Relaxed surfaces of Cs4BGa3Te8 (Cc)

Miller indices refer to the conventional cell with roughly a = 11.6 Å, b = 11.6 Å, c = 17.9 Å, beta = 99.3°. A slab's termination, or an adsorbate's site, needn't be the most stable one. Unless it was free, the lattice is the bulk crystal's, which may come from another functional.

A (11-1) slab (4 B, 16 Cs, 12 Ga and 32 Te atoms), relaxed in r2SCAN+rVV10 with the first 24 atoms held:
64
Lattice="8.239 0 0 -1.9904 18.6599 0 0 0 30.957" pbc="T T F"
Cs 6.189 0.597 12.842
Te 2.078 0.233 12.95
Ga 2.156 11.514 13.328
Ga 6.165 11.498 13.333
Te -0.074 3.906 13.695
Te 0.05 9.986 13.747
Te 4.151 9.916 13.941
Te 4.272 3.793 14.009
Ga 2.035 2.505 14.281
Ga 4.168 14.778 14.44
Cs 6.24 6.993 14.935
Cs 2.086 6.859 14.984
Te 1.99 13.487 15.004
Te 6.34 13.477 15.004
Cs 0.044 16.685 15.953
Te 4.164 16.928 16.099
Cs 6.279 2.062 16.703
Te 1.917 1.743 16.805
Te 4.273 5.105 17.671
Cs 4.168 11.65 17.687
Cs 0.058 11.763 17.745
Te -0.081 5.387 17.843
Ga 2.032 3.938 18.261
B 4.164 16.187 18.337
Cs 0.056 14.219 8.057
Te 4.169 14.119 8.434
Cs 4.203 17.95 8.703
Te -0.081 17.751 8.942
Te 4.253 2.405 9.846
Te -0.028 2.766 10.021
Cs 0.077 9.085 10.114
Cs 4.191 8.854 10.343
Ga 2.011 1.154 10.436
B 4.171 13.471 10.57
Te 2.256 12.224 10.817
Te 6.083 12.22 10.823
Te 1.946 5.897 11.124
Te 6.473 5.879 11.121
Ga 4.19 4.417 11.441
B 0.099 4.475 11.481
Te 4.166 15.412 11.876
Cs 0.042 15.26 11.972
Te 2.239 15.006 18.66
Te 6.082 14.999 18.666
Te 1.926 8.519 18.763
Te 6.476 8.554 18.78
B 0.07 7.188 19.217
Ga 4.209 7.174 19.249
Te 4.158 18.176 19.555
Cs 0.037 17.956 19.981
Cs 6.191 3.394 20.681
Te 2.095 2.994 20.792
Ga 6.161 14.334 21.18
Ga 2.147 14.359 21.177
Ga 2.103 5.427 21.464
Te -0.123 6.663 21.477
Te 0.046 12.806 21.521
Te 4.141 12.723 21.738
Te 4.319 6.564 21.926
Ga 4.16 17.024 21.87
Cs 2.082 9.695 22.316
Cs 6.241 9.852 22.413
Te 1.972 16.333 22.917
Te 6.341 16.314 22.917

A (011) slab (6 B, 24 Cs, 18 Ga and 48 Te atoms), relaxed in r2SCAN+rVV10 with the first 42 atoms held:
96
Lattice="11.6483 0 0 -2.8088 21.0937 0 0 0 31.2719" pbc="T T F"
Te 5.009 11.212 12.539
Ga 2.261 16.753 12.522
B 3.706 9.275 12.824
Te 0.689 14.658 12.822
Cs 6.62 14.806 13.047
Te -0.692 7.355 13.137
Te 4.95 7.445 13.367
Cs -2.082 20.833 13.595
Te 3.604 21.065 13.585
Ga 9.489 5.334 13.838
Te 10.929 3.144 14.043
Ga 5.197 18.955 14.091
Cs 5.185 3.554 14.268
Te -2.279 17.141 14.65
Cs 8.035 9.387 14.691
Te 2.39 9.755 14.72
Te 3.728 16.894 14.657
Ga -0.73 15.086 15.007
Ga 0.778 7.637 15.255
Te 9.524 12.87 15.283
Cs 3.78 13.236 15.573
Te 2.381 5.646 15.698
Cs 0.807 19.117 15.924
Te 8.06 5.727 15.97
Ga 0.674 3.753 16.192
Te 6.81 19.287 16.251
B 8.126 17.353 16.547
Te 2.093 1.574 16.649
Cs 8.024 1.839 16.698
Te 0.976 15.368 16.943
Te 6.656 15.649 16.911
Cs 5.147 7.91 17.178
Te -0.815 7.992 17.396
Ga 8.085 13.533 17.379
B 9.53 6.055 17.681
Te 6.513 11.438 17.679
Cs 0.796 11.586 17.904
Te 5.132 4.135 17.994
Te 10.774 4.225 18.225
Te -2.22 17.845 18.442
Cs 3.742 17.613 18.452
Ga 3.665 2.114 18.695
Te 5.231 10.709 8.109
Cs 4.838 2.945 8.238
Cs 0.99 18.22 8.298
Te 1.049 3.201 8.877
Te 5.182 6.416 9.169
Ga 4.19 8.754 9.284
Te -2.216 19.972 9.257
Cs 10.572 6.395 9.483
Ga 1.766 0.988 9.777
Te 3.477 20.584 9.756
Cs 2.641 12.641 10.025
Te 8.172 13.048 10.121
Te 3.696 16.205 10.288
Ga 6.635 11.047 10.407
Ga 4.755 18.5 10.507
Te 8.196 8.976 10.752
Cs -2.05 16.393 10.843
Cs 9.515 1.401 10.879
Te 2.277 8.953 11.002
Ga 6.584 7.044 11.371
Te 3.735 1.353 11.501
Te 7.878 4.783 11.766
B 2.267 20.587 11.774
Cs 2.206 5.155 11.968
Te 6.796 18.68 11.965
Te 0.827 18.857 12.017
Cs -0.76 11.148 12.283
Ga -0.746 15.692 18.876
Te 2.362 21.084 18.915
Te 8.197 6.609 19.456
Te 9.508 13.641 19.53
Te 3.608 13.932 19.472
Cs 11.202 0.217 19.588
Cs 2.058 6.154 19.792
Te 3.591 9.687 19.91
Ga 6.791 4.415 19.959
Ga 5.188 11.824 20.069
Te 8.406 2.454 20.466
Cs 9.017 10.14 20.721
B 1.906 14.036 20.78
Te 0.916 16.03 20.917
Ga 6.81 0.465 20.988
Te 2.55 2.433 21.088
Cs 6.793 15.822 21.121
Te 5.232 19.406 21.469
Ga 1.75 10.131 21.597
Te 5.211 5.045 21.998
Te 0.96 12.568 22.037
B 4.467 2.977 22.089
Te 6.35 12.205 22.224
Cs 1.006 19.523 22.165
Te 0.289 8.348 22.46
Cs 9.365 5.329 22.872
Te 5.588 1.501 23.191

A (011) slab (10 B, 40 Cs, 30 Ga and 80 Te atoms), relaxed in r2SCAN+rVV10 with the first 42 atoms held:
160
Lattice="11.6483 0 0 -2.8088 21.0937 0 0 0 40.9862" pbc="T T F"
Te -0.815 7.992 17.396
Ga 8.085 13.533 17.379
B 9.53 6.055 17.681
Te 6.513 11.438 17.679
Cs 0.796 11.586 17.904
Te 5.132 4.135 17.994
Te 10.774 4.225 18.225
Te -2.22 17.845 18.442
Cs 3.742 17.613 18.452
Ga 3.665 2.114 18.695
Ga -0.627 15.735 18.949
Te 2.296 21.018 18.901
Cs 11.009 0.334 19.125
Cs 2.211 6.167 19.549
Te 9.552 13.674 19.514
Te 3.545 13.922 19.507
Te 8.214 6.535 19.577
Ga 5.094 11.866 19.864
Ga 6.602 4.417 20.113
Te 3.7 9.65 20.14
Cs 9.604 10.016 20.43
Te 8.205 2.426 20.555
Te 2.236 2.507 20.827
Cs 6.631 15.897 20.781
Ga 6.499 0.533 21.05
Te 0.986 16.067 21.108
B 2.302 14.133 21.404
Te 5.108 19.448 21.506
Cs -0.609 19.713 21.555
Te 6.8 12.148 21.8
Te 0.831 12.429 21.768
Cs 10.971 4.69 22.035
Ga 2.261 10.313 22.237
Te 5.009 4.772 22.254
B 3.706 2.835 22.538
Te 0.689 8.218 22.536
Cs 6.62 8.366 22.762
Te 10.956 0.915 22.852
Te 4.95 1.005 23.082
Cs 9.566 14.393 23.309
Te 3.604 14.625 23.299
Ga 6.68 19.988 23.553
Te 5.252 10.719 8.138
Cs 4.846 2.921 8.32
Cs 0.977 18.257 8.346
Te 1.055 3.214 8.906
Te 5.191 6.424 9.146
Ga 4.193 8.758 9.283
Te -2.216 20.004 9.312
Cs 10.501 6.35 9.447
Te 3.452 20.607 9.824
Ga 1.77 1.015 9.851
Cs 2.704 12.66 10.051
Te 8.114 13.059 10.192
Te 3.661 16.229 10.278
Ga 6.602 11.041 10.469
Ga 4.752 18.508 10.495
Te 8.188 8.983 10.772
Cs -2.084 16.404 10.836
Cs 9.502 1.374 10.874
Te 2.283 8.958 10.997
Ga 6.574 7.046 11.353
Te 3.718 1.37 11.602
Te 7.823 4.765 11.774
B 2.265 20.6 11.846
Cs 2.22 5.165 11.97
Te 6.773 18.663 11.986
Te 0.816 18.875 12.088
Cs -0.762 11.166 12.226
Ga 2.242 16.754 12.525
Te 4.98 11.17 12.626
Te 0.71 14.648 12.765
B 3.68 9.275 12.859
Te -0.722 7.368 13.082
Cs 6.619 14.734 13.178
Te 4.956 7.454 13.357
Cs -2.144 20.818 13.617
Te 3.635 21.058 13.646
Ga 9.47 5.323 13.803
Te 10.921 3.146 14.003
Ga 5.211 18.949 14.138
Cs 5.18 3.58 14.368
Te 3.754 16.861 14.605
Te -2.277 17.152 14.625
Cs 8.052 9.4 14.715
Te 2.301 9.745 14.668
Ga -0.732 15.079 14.993
Ga 0.723 7.619 15.25
Te 9.533 12.875 15.264
Te 2.357 5.666 15.716
Cs 3.783 13.198 15.69
Te 8.068 5.729 15.948
Cs 0.782 19.124 16.007
Ga 0.663 3.743 16.191
Te 6.847 19.292 16.222
Te 2.11 1.583 16.598
B 8.145 17.346 16.554
Cs 8.008 1.864 16.794
Te 0.974 15.372 16.909
Te 6.661 15.664 16.916
Cs 5.155 7.907 17.227
Te 8.166 17.812 23.725
Ga 5.194 12.516 23.832
Cs 2.414 18.2 24.012
Te 9.328 10.706 24.311
Te 2.392 3.318 24.399
Te 3.715 10.456 24.366
Cs 8.014 2.959 24.525
Ga -0.801 8.634 24.697
Te 9.41 6.444 24.943
Ga 0.806 1.184 24.969
Cs 3.742 6.793 25.371
Te -0.398 20.284 25.401
Te 5.276 20.386 25.661
Cs 0.791 12.697 25.776
Te 6.812 12.885 25.93
Ga -2.125 18.413 25.94
B 8.062 10.918 26.214
Cs 5.379 16.469 26.464
Te 0.893 8.916 26.616
Te 6.607 9.213 26.627
Te -0.838 16.201 26.599
Cs 5.102 1.419 26.967
Te 10.872 1.631 27.047
Ga 8.005 7.064 27.123
B 6.802 20.789 27.325
Te 6.373 5.048 27.517
Cs 0.55 5.188 27.623
Te 2.36 18.73 27.658
Te 8.002 18.968 27.935
Te 9.355 11.436 28.063
Cs 3.855 11.32 28.269
Ga -0.827 9.296 28.531
Ga 0.87 16.806 28.542
Te 2.274 14.635 28.879
Te 8.255 0.227 29.111
Te 3.502 7.623 29.225
Te 9.446 7.234 29.257
Cs -0.741 20.9 29.509
Te 3.475 3.386 29.625
Cs 8.501 14.823 29.586
Ga 4.045 19.12 29.594
Ga 5.042 5.52 29.851
Te 5.641 17.146 30.166
Cs 8.837 3.755 30.525
B 1.796 7.723 30.525
Te 0.792 9.71 30.599
Cs 6.799 9.487 30.801
Ga 4.012 15.229 30.815
Te -0.231 17.289 30.914
Ga 1.635 3.813 31.32
Te 5.27 13.086 31.381
Te 2.51 19.849 31.638
Te 0.865 6.251 31.792
B 1.712 17.807 31.847
Te 6.215 5.902 32.016
Te 0.186 2.002 32.143
Cs 1.544 12.892 32.416
Cs 6.55 20.014 32.561
Te 2.83 16.355 32.993

A (011) slab (10 B, 40 Cs, 30 Ga and 80 Te atoms), relaxed in r2SCAN+rVV10 with the first 42 atoms held:
160
Lattice="11.6483 0 0 -2.8088 21.0937 0 0 0 40.9862" pbc="T T F"
Te -0.815 7.992 17.396
Ga 8.085 13.533 17.379
B 9.53 6.055 17.681
Te 6.513 11.438 17.679
Cs 0.796 11.586 17.904
Te 5.132 4.135 17.994
Te 10.774 4.225 18.225
Te -2.22 17.845 18.442
Cs 3.742 17.613 18.452
Ga 3.665 2.114 18.695
Ga -0.627 15.735 18.949
Te 2.296 21.018 18.901
Cs 11.009 0.334 19.125
Cs 2.211 6.167 19.549
Te 9.552 13.674 19.514
Te 3.545 13.922 19.507
Te 8.214 6.535 19.577
Ga 5.094 11.866 19.864
Ga 6.602 4.417 20.113
Te 3.7 9.65 20.14
Cs 9.604 10.016 20.43
Te 8.205 2.426 20.555
Te 2.236 2.507 20.827
Cs 6.631 15.897 20.781
Ga 6.499 0.533 21.05
Te 0.986 16.067 21.108
B 2.302 14.133 21.404
Te 5.108 19.448 21.506
Cs -0.609 19.713 21.555
Te 6.8 12.148 21.8
Te 0.831 12.429 21.768
Cs 10.971 4.69 22.035
Ga 2.261 10.313 22.237
Te 5.009 4.772 22.254
B 3.706 2.835 22.538
Te 0.689 8.218 22.536
Cs 6.62 8.366 22.762
Te 10.956 0.915 22.852
Te 4.95 1.005 23.082
Cs 9.566 14.393 23.309
Te 3.604 14.625 23.299
Ga 6.68 19.988 23.553
Te 5.256 10.713 8.143
Cs 4.842 2.909 8.31
Cs 0.994 18.259 8.347
Te 1.051 3.218 8.906
Te 5.189 6.416 9.153
Ga 4.197 8.753 9.289
Te -2.21 20.008 9.301
Cs 10.507 6.35 9.443
Te 3.45 20.616 9.834
Ga 1.77 1.018 9.851
Cs 2.711 12.667 10.051
Te 8.12 13.056 10.201
Te 3.667 16.232 10.283
Ga 4.807 18.51 10.401
Ga 6.607 11.039 10.472
Te 8.192 8.979 10.773
Cs -2.088 16.416 10.83
Cs 9.504 1.368 10.864
Te 2.287 8.959 11.002
Ga 6.577 7.043 11.354
Te 3.714 1.375 11.605
Te 7.828 4.763 11.777
B 2.265 20.604 11.848
Cs 2.222 5.162 11.968
Te 6.769 18.671 11.987
Te 0.818 18.877 12.088
Cs -0.756 11.169 12.227
Ga 2.251 16.759 12.514
Te 4.985 11.167 12.631
Te 0.707 14.655 12.766
B 3.684 9.274 12.863
Te -0.719 7.368 13.085
Cs 6.612 14.751 13.168
Te 4.96 7.451 13.359
Cs -2.146 20.813 13.608
Te 3.632 21.061 13.652
Ga 9.473 5.323 13.803
Te 10.921 3.144 14.006
Ga 5.211 18.952 14.127
Cs 5.182 3.58 14.362
Te 3.751 16.869 14.606
Te -2.279 17.151 14.629
Cs 8.054 9.402 14.71
Te 2.307 9.743 14.675
Ga -0.732 15.08 14.991
Ga 0.727 7.618 15.25
Te 9.532 12.874 15.267
Te 2.359 5.664 15.719
Cs 3.782 13.205 15.678
Te 8.069 5.73 15.948
Cs 0.784 19.123 15.996
Ga 0.663 3.742 16.19
Te 6.843 19.291 16.227
Te 2.108 1.58 16.604
B 8.142 17.347 16.554
Cs 8.012 1.861 16.783
Te 0.973 15.373 16.912
Te 6.659 15.662 16.919
Cs 5.156 7.908 17.22
Te 8.162 17.81 23.732
Ga 5.195 12.516 23.829
Cs 2.412 18.202 24.003
Te 9.328 10.705 24.316
Te 2.394 3.317 24.404
Te 3.715 10.458 24.368
Cs 8.014 2.958 24.512
Ga -0.798 8.634 24.696
Ga 0.804 1.186 24.968
Te 9.414 6.442 24.95
Cs 3.741 6.795 25.356
Te -0.402 20.284 25.406
Te 5.276 20.387 25.662
Cs 0.793 12.7 25.763
Te 6.813 12.884 25.934
Ga -2.13 18.414 25.943
B 8.064 10.918 26.218
Cs 5.377 16.469 26.452
Te 0.895 8.917 26.618
Te 6.608 9.213 26.634
Te -0.846 16.2 26.605
Cs 5.1 1.419 26.958
Te 10.87 1.633 27.05
Ga 8.01 7.067 27.124
B 6.798 20.791 27.327
Te 6.376 5.049 27.513
Cs 0.561 5.186 27.62
Te 2.357 18.729 27.657
Te 7.999 18.972 27.941
Te 9.359 11.435 28.067
Cs 3.85 11.322 28.259
Ga -0.823 9.294 28.532
Ga 0.866 16.806 28.541
Te 2.269 14.635 28.876
Te 8.249 0.229 29.112
Te 3.508 7.625 29.228
Te 9.451 7.231 29.261
Cs -0.738 20.9 29.502
Te 3.491 3.379 29.644
Cs 8.491 14.82 29.573
Ga 4.041 19.12 29.591
Ga 5.046 5.52 29.834
Te 5.638 17.146 30.161
Cs 8.849 3.748 30.507
B 1.801 7.72 30.529
Te 0.797 9.706 30.601
Cs 6.812 9.509 30.781
Ga 4.01 15.226 30.805
Te -0.234 17.291 30.915
Ga 1.641 3.811 31.325
Te 5.263 13.084 31.381
Te 2.509 19.85 31.638
Te 0.87 6.248 31.795
B 1.709 17.81 31.845
Te 6.23 5.91 31.999
Te 0.19 2 32.143
Cs 1.524 12.904 32.397
Cs 6.559 20.01 32.551
Te 2.831 16.357 32.985

A (101) slab (6 B, 24 Cs, 18 Ga and 48 Te atoms), relaxed in r2SCAN+rVV10 with the first 40 atoms held:
96
Lattice="11.6551 0 0 0 22.7621 0 0 0 29.8496" pbc="T T F"
Te 3.661 9.244 12.663
Te 9.306 9.504 12.689
Te 2.167 20.625 12.663
Te 8.177 20.885 12.689
Ga 10.866 7.434 12.837
Ga 6.617 18.815 12.837
Te 9.485 5.197 12.862
Te 7.998 16.578 12.862
Cs 3.696 5.506 13.219
Cs 2.131 16.888 13.219
Cs 0.739 11.331 14.159
Cs 5.088 22.712 14.159
Te 10.737 0.085 14.502
Te 6.746 11.466 14.502
B 8.061 9.512 14.598
B 9.421 20.893 14.598
Te 0.912 7.504 14.794
Te 6.597 7.776 14.781
Te 4.916 18.885 14.794
Te 10.886 19.157 14.781
Ga 8.03 5.621 15.015
Ga 9.453 17.002 15.015
Te 6.446 3.512 15.117
Te 11.037 14.893 15.117
Cs 0.724 3.635 15.357
Cs 5.104 15.017 15.357
Cs 3.678 9.577 16.517
Te 9.369 9.81 16.53
Cs 2.149 20.958 16.517
Te 8.114 21.191 16.53
Ga 10.957 7.656 16.821
Ga 6.526 19.037 16.821
Te 9.488 5.545 17.161
Te 3.479 5.805 17.187
Te 7.994 16.926 17.161
Te 2.349 17.186 17.187
Ga 5.038 3.734 17.335
Ga 0.789 15.115 17.335
Te 3.657 1.498 17.36
Te 2.17 12.879 17.36
Cs 0.708 10.635 6.935
Cs 5.119 22.016 6.935
Te 2.625 1.845 8.218
Te 3.202 13.226 8.218
Te 3.623 8.786 8.407
Te 2.205 20.167 8.407
Ga 4.563 11.134 8.751
Ga 1.264 22.515 8.751
Cs 11.508 3.718 9.855
Cs 5.975 15.099 9.855
Te 6.722 11.219 10.121
Te 10.761 22.6 10.121
Te 5.016 3.699 10.21
Te 0.811 15.08 10.21
B 3.732 1.877 10.305
B 2.095 13.258 10.305
Te 5.146 0.105 10.428
Te 0.681 11.486 10.428
Te 0.506 7.271 10.552
Ga 2.106 9.315 10.59
Te 5.322 18.652 10.552
Ga 3.722 20.696 10.59
Cs 6.65 7.341 10.836
Cs 10.833 18.722 10.836
Cs 8.031 1.896 12.015
Cs 9.452 13.277 12.015
Te 2.297 2.055 12.146
Te 3.53 13.436 12.146
Ga 5.165 11.35 12.339
Ga 0.662 22.731 12.339
Cs 9.406 1.839 17.62
Cs 8.077 13.22 17.62
Cs 6.662 7.658 18.762
Cs 10.821 19.039 18.762
B 2.091 5.801 18.999
Te 0.877 7.768 18.954
B 3.736 17.182 18.999
Te 4.951 19.149 18.954
Te 0.683 4.016 19.135
Te 5.145 15.397 19.135
Ga 1.986 1.75 19.406
Ga 3.842 13.131 19.406
Te 6.653 3.798 19.503
Te 10.83 15.179 19.503
Te 5.515 11.254 19.631
Te 0.313 22.635 19.631
Cs 11.381 11.226 19.687
Cs 6.101 22.607 19.687
Ga 4.484 3.862 20.844
Ga 1.344 15.243 20.844
Te 3.292 6.13 20.973
Te 2.536 17.511 20.973
Te 3.476 1.731 21.748
Te 2.352 13.112 21.748
Cs 0.622 3.921 22.719
Cs 5.206 15.302 22.719
